Relaxed structures: Pnma CaZrO3(010) on P4/nmm Bi2OS2(001)

1 cell of CaZrO3(010) on 2 of Bi2OS2(001), with [100] along [110]; the film is strained by +0.3% and −3.1% in the plane and +1.0% along its normal. The learned potential PET-MAD placed the film on the substrate, for up to three pairs of terminations. DFT then relaxed up to 6 Å on each side of the interface, with the rest of the substrate held and the rest of the film rigid, and the same atoms of each slab alone.

The interface (16 Bi, 10 Ca, 38 O, 16 S and 10 Zr atoms), relaxed in r2SCAN+rVV10:
90
Lattice="3.9508 3.9508 0 -3.9508 3.9508 0 0 0 60.48" pbc="T T F"
S 0.004 1.98 7.541
S 0.004 5.93 7.541
Bi -1.984 3.952 7.884
Bi 1.967 3.952 7.884
S -1.975 3.952 10.369
S 1.976 3.952 10.369
Bi 0 1.975 11.704
Bi 0 5.926 11.704
O 0 0 12.959
O -1.975 1.975 12.959
O 1.975 1.975 12.959
O 0 3.951 12.959
Bi -1.975 3.951 14.214
Bi 1.975 3.951 14.214
S 0 1.975 15.565
S 0 5.926 15.565
Bi 0 1.975 18.069
Bi 0 5.926 18.069
S -1.975 3.951 18.43
S 1.975 3.951 18.43
S 0 1.975 21.408
S 0 5.926 21.408
Bi -1.975 3.951 21.769
Bi 1.975 3.951 21.769
S -1.975 3.951 24.273
S 1.975 3.951 24.273
Bi 0 1.975 25.624
Bi 0 5.926 25.624
O 0 0 26.879
O -1.975 1.975 26.879
O 1.975 1.975 26.879
O 0 3.951 26.879
Bi -1.975 3.951 28.134
Bi 1.975 3.951 28.134
S 0.028 1.958 29.486
S -0.017 5.955 29.483
Bi 0.07 1.95 31.992
Bi -0.025 5.995 31.991
S -1.92 3.857 32.102
S 1.884 4.005 32.102
O 1.279 1.89 34.495
O -0.085 7.204 34.495
Zr 1.971 3.815 34.885
Zr -2.11 3.946 34.885
O -1.769 1.859 35.261
O -0.116 4.157 35.262
Ca 0.014 2.152 36.744
Ca 0.177 5.939 36.745
O 2.172 3.282 36.838
O -2.644 4.147 36.838
O -1.642 1.891 38.364
O -0.084 4.285 38.369
Zr -2.061 3.864 38.858
Zr 1.89 3.865 38.858
O 1.497 1.897 39.338
O -0.078 7.422 39.338
Ca -0.224 1.664 40.862
O -1.489 3.61 40.864
O 1.641 4.444 40.864
Ca -0.311 5.699 40.862
O 1.458 1.901 42.427
O -0.082 7.389 42.43
Zr -2.059 3.874 42.883
Zr 1.891 3.874 42.883
O -1.634 1.896 43.344
O -0.087 4.306 43.339
Ca 0.055 2.131 44.901
O 2.143 3.303 44.904
O -2.628 4.139 44.904
Ca 0.144 6 44.901
O -1.628 1.897 46.466
O -0.085 4.309 46.468
Zr -2.058 3.875 46.922
Zr 1.892 3.874 46.922
O 1.464 1.902 47.385
O -0.08 7.395 47.381
Ca -0.24 1.689 48.933
O -1.493 3.626 48.924
O 1.645 4.439 48.924
Ca -0.291 5.693 48.931
O 1.366 1.889 50.59
O -0.092 7.298 50.589
Zr -2.034 3.855 50.977
Zr 1.875 3.896 50.977
O -1.517 1.886 51.355
O -0.094 4.416 51.354
Ca 0.239 1.968 52.794
Ca -0.01 6.17 52.794
O 2.042 3.35 52.955
O -2.584 4.022 52.955

The strained slab of Pnma CaZrO3(010) alone (10 Ca, 30 O and 10 Zr atoms), relaxed in r2SCAN+rVV10:
50
Lattice="3.9508 3.9508 0 -3.9508 3.9508 0 0 0 32" pbc="T T F"
O 1.388 1.904 6.738
O -0.069 7.311 6.742
Zr 2.005 3.796 7.2
Zr -2.128 3.978 7.2
O -1.803 1.867 7.563
O -0.106 4.12 7.565
Ca -0.008 2.173 9.002
Ca 0.2 5.917 9.002
O 2.202 3.289 9.124
O -2.634 4.176 9.124
O -1.636 1.904 10.652
O -0.069 4.29 10.657
Zr -2.05 3.875 11.151
Zr 1.902 3.875 11.152
O 1.526 1.91 11.639
O -0.064 7.449 11.639
Ca -0.21 1.676 13.15
Ca -0.297 5.712 13.149
O -1.476 3.622 13.152
O 1.655 4.457 13.151
O 1.471 1.913 14.714
O -0.069 7.401 14.717
Zr -2.046 3.886 15.17
Zr 1.905 3.886 15.17
O -1.62 1.908 15.632
O -0.073 4.318 15.627
Ca 0.069 2.143 17.189
O 2.156 3.316 17.191
O -2.614 4.151 17.191
Ca 0.158 6.012 17.189
O -1.615 1.909 18.753
O -0.071 4.322 18.756
Zr -2.045 3.887 19.21
Zr 1.906 3.886 19.21
O 1.478 1.914 19.673
O -0.067 7.407 19.668
Ca -0.226 1.701 21.221
O -1.479 3.638 21.212
O 1.659 4.452 21.212
Ca -0.278 5.705 21.219
O 1.379 1.901 22.877
O -0.078 7.31 22.876
Zr -2.021 3.867 23.265
Zr 1.888 3.908 23.264
O -1.503 1.898 23.643
O -0.08 4.429 23.642
Ca 0.252 1.98 25.082
Ca 0.004 6.182 25.081
O 2.056 3.362 25.243
O -2.57 4.034 25.243

The interface (16 Bi, 10 Ca, 38 O, 16 S and 10 Zr atoms), relaxed in r2SCAN+rVV10:
90
Lattice="3.9508 3.9508 0 -3.9508 3.9508 0 0 0 60.48" pbc="T T F"
S 0.004 1.98 7.32
S 0.004 5.93 7.32
Bi -1.984 3.952 7.664
Bi 1.967 3.952 7.664
S -1.975 3.952 10.149
S 1.976 3.952 10.149
Bi 0 1.975 11.484
Bi 0 5.926 11.484
O 0 0 12.739
O -1.975 1.975 12.739
O 1.975 1.975 12.739
O 0 3.951 12.739
Bi -1.975 3.951 13.993
Bi 1.975 3.951 13.993
S 0 1.975 15.345
S 0 5.926 15.345
Bi 0 1.975 17.849
Bi 0 5.926 17.849
S -1.975 3.951 18.21
S 1.975 3.951 18.21
S 0 1.975 21.187
S 0 5.926 21.187
Bi -1.975 3.951 21.549
Bi 1.975 3.951 21.549
S -1.975 3.951 24.052
S 1.975 3.951 24.052
Bi 0 1.975 25.404
Bi 0 5.926 25.404
O 0 0 26.659
O -1.975 1.975 26.659
O 1.975 1.975 26.659
O 0 3.951 26.659
Bi -1.975 3.951 27.914
Bi 1.975 3.951 27.914
S 0.013 1.965 29.272
S -0.009 5.938 29.271
Bi 0.03 1.947 31.784
Bi -0.025 5.952 31.784
S -1.933 3.919 31.982
S 1.948 3.989 31.983
O 0.178 1.525 34.602
O -0.444 6.097 34.603
Ca 2.302 4.054 34.785
Ca -1.867 4.27 34.785
O -1.95 2.544 36.255
O 0.578 3.969 36.256
Zr 0.013 2.029 36.613
Zr 0.06 5.932 36.613
O 3.493 3.973 37.002
O -1.946 5.461 37.002
Ca -2.165 3.825 38.644
Ca 1.857 3.755 38.641
O -0.221 2.56 38.653
O 0.59 5.697 38.653
O 3.546 3.976 40.208
O -1.945 5.513 40.211
Zr 0.029 1.998 40.664
Zr 0.029 5.949 40.664
O -1.949 2.431 41.12
O 0.454 3.972 41.125
O 0.28 1.428 42.685
Ca -1.718 4.124 42.682
Ca 2.144 4.207 42.682
O -0.539 6.214 42.685
O -1.947 2.434 44.249
O 0.46 3.972 44.247
Zr 0.03 1.999 44.703
Zr 0.03 5.95 44.704
O 3.553 3.977 45.166
O -1.942 5.52 45.162
O -0.221 2.569 46.724
Ca 1.864 3.739 46.723
Ca -2.173 3.824 46.722
O 0.599 5.686 46.725
O 3.546 3.976 48.288
O -1.945 5.513 48.291
Zr 0.021 1.991 48.734
Zr 0.023 5.937 48.732
O -1.953 2.415 49.218
O 0.444 3.966 49.224
O 0.31 1.406 50.756
O -0.56 6.231 50.756
Ca -1.69 4.046 50.865
Ca 2.077 4.23 50.867
O -1.985 2.25 52.318
O 0.286 3.933 52.324
Zr 0.123 1.915 52.683
Zr -0.052 6.043 52.682
O 3.451 3.971 53.126
O -1.947 5.415 53.118

The strained slab of Pnma CaZrO3(010) alone (10 Ca, 30 O and 10 Zr atoms), relaxed in r2SCAN+rVV10:
50
Lattice="3.9508 3.9508 0 -3.9508 3.9508 0 0 0 32" pbc="T T F"
O 0.188 1.474 6.755
O -0.493 6.105 6.755
Ca 2.332 4.056 6.914
Ca -1.862 4.298 6.913
O -1.952 2.543 8.347
O 0.577 3.966 8.348
Zr 0.016 2.025 8.73
Zr 0.058 5.934 8.729
O 3.466 3.968 9.124
O -1.95 5.432 9.125
O -0.22 2.562 10.776
Ca -2.162 3.822 10.774
Ca 1.855 3.756 10.771
O 0.593 5.698 10.776
O 3.548 3.977 12.331
O -1.943 5.515 12.334
Zr 0.03 2 12.786
Zr 0.031 5.951 12.786
O -1.947 2.432 13.243
O 0.456 3.973 13.248
O 0.282 1.429 14.807
Ca -1.716 4.125 14.805
Ca 2.145 4.208 14.805
O -0.537 6.215 14.807
O -1.946 2.435 16.372
O 0.462 3.974 16.369
Zr 0.032 2 16.826
Zr 0.032 5.952 16.826
O 3.555 3.978 17.289
O -1.941 5.521 17.284
O -0.219 2.57 18.847
Ca 1.866 3.741 18.845
Ca -2.171 3.825 18.845
O 0.601 5.687 18.847
O 3.548 3.977 20.41
O -1.943 5.515 20.413
Zr 0.022 1.992 20.857
Zr 0.025 5.939 20.855
O -1.952 2.417 21.34
O 0.446 3.967 21.347
O 0.312 1.408 22.879
O -0.558 6.233 22.879
Ca -1.688 4.048 22.988
Ca 2.079 4.232 22.989
O -1.983 2.252 24.44
O 0.288 3.934 24.446
Zr 0.125 1.917 24.805
Zr -0.051 6.044 24.805
O 3.452 3.972 25.248
O -1.945 5.417 25.241
